Relaxed surfaces of PbAl2O4 (Cmcm)

Miller indices refer to the conventional cell with roughly a = 9.4 Å, b = 5.2 Å, c = 15.7 Å. A slab's termination, or an adsorbate's site, needn't be the most stable one. Unless it was free, the lattice is the bulk crystal's, which may come from another functional.

A (001) slab (16 Al, 32 O and 8 Pb atoms), relaxed in r2SCAN with the first 34 atoms held:
56
Lattice="5.2346 0 0 0 9.3671 0 0 0 30.1048" pbc="T T F"
Pb 4.692 0 11.131
O 2.821 1.475 11.131
O 0.204 3.209 11.131
Pb 2.074 4.684 11.131
O 0.204 6.158 11.131
O 2.821 7.892 11.131
Al 2.564 1.559 12.876
Al 5.181 3.125 12.876
Al 5.181 6.243 12.876
Al 2.564 7.808 12.876
O 3.254 0 13.382
O 0.907 1.745 13.386
O 3.524 2.939 13.386
O 0.637 4.684 13.382
O 3.524 6.428 13.386
O 0.907 7.622 13.386
Pb 0 0 15.052
Pb 2.617 4.684 15.052
O 1.98 0 16.723
O 4.328 1.745 16.719
O 1.711 2.939 16.719
O 4.598 4.684 16.723
O 1.711 6.428 16.719
O 4.328 7.622 16.719
Al 2.671 1.559 17.229
Al 0.054 3.125 17.229
Al 0.054 6.243 17.229
Al 2.671 7.808 17.229
Pb 0.543 0 18.974
O 2.414 1.475 18.974
O 5.031 3.209 18.974
Pb 3.16 4.684 18.974
O 5.031 6.158 18.974
O 2.414 7.892 18.974
Pb 5.217 0 7.603
O 3.293 0 8.85
O 3.612 2.826 8.812
O 3.612 6.541 8.812
O 0.902 1.643 8.903
O 0.902 7.725 8.903
O 0.717 4.684 8.966
Al 2.602 1.59 9.394
Al 5.199 3.158 9.367
Al 5.199 6.209 9.367
Al 2.602 7.777 9.394
Al 2.652 1.525 20.738
Al 0.016 3.093 20.711
Al 0.016 6.274 20.711
Al 2.652 7.842 20.738
O 1.9 0 21.138
O 1.715 3.041 21.202
O 1.715 6.326 21.202
O 4.24 1.857 21.293
O 4.559 4.684 21.255
O 4.24 7.51 21.293
Pb 2.635 4.684 22.501

A (001) slab with H2O added as an adsorbate (16 Al, 2 H, 33 O and 8 Pb atoms), relaxed in r2SCAN with the first 45 atoms held:
59
Lattice="5.2346 0 0 0 9.3671 0 0 0 30.1048" pbc="T T F"
Pb 5.217 0 6.353
O 3.293 0 7.6
O 3.612 2.826 7.562
O 3.612 6.541 7.562
O 0.902 1.643 7.653
O 0.717 4.684 7.716
O 0.902 7.725 7.653
Al 2.602 1.59 8.144
Al 5.199 3.158 8.117
Al 5.199 6.209 8.117
Al 2.602 7.777 8.144
Pb 4.692 0 9.881
O 2.821 1.475 9.881
O 0.204 3.209 9.881
Pb 2.074 4.684 9.881
O 0.204 6.158 9.881
O 2.821 7.892 9.881
Al 2.564 1.559 11.626
Al 5.181 3.125 11.626
Al 5.181 6.243 11.626
Al 2.564 7.808 11.626
O 3.254 0 12.132
O 0.907 1.745 12.136
O 3.524 2.939 12.136
O 0.637 4.684 12.132
O 3.524 6.428 12.136
O 0.907 7.622 12.136
Pb 0 0 13.802
Pb 2.617 4.684 13.802
O 1.98 0 15.473
O 4.328 1.745 15.469
O 1.711 2.939 15.469
O 4.598 4.684 15.473
O 1.711 6.428 15.469
O 4.328 7.622 15.469
Al 2.671 1.559 15.979
Al 0.054 3.125 15.979
Al 0.054 6.243 15.979
Al 2.671 7.808 15.979
Pb 0.543 0 17.724
O 2.414 1.475 17.724
O 5.031 3.209 17.724
Pb 3.16 4.684 17.724
O 5.031 6.158 17.724
O 2.414 7.892 17.724
Al 2.661 1.519 19.474
Al 0.049 3.111 19.45
Al 0.016 6.269 19.467
Al 2.646 7.825 19.49
O 1.924 0.002 19.903
O 1.709 6.333 19.935
O 4.281 1.828 20.018
O 1.74 3.022 19.967
O 4.557 4.669 20.01
O 4.243 7.517 20.038
Pb 2.652 4.663 21.338
H 4.225 2.129 21.619
O 4.088 2.631 22.477
H 3.761 1.989 23.111
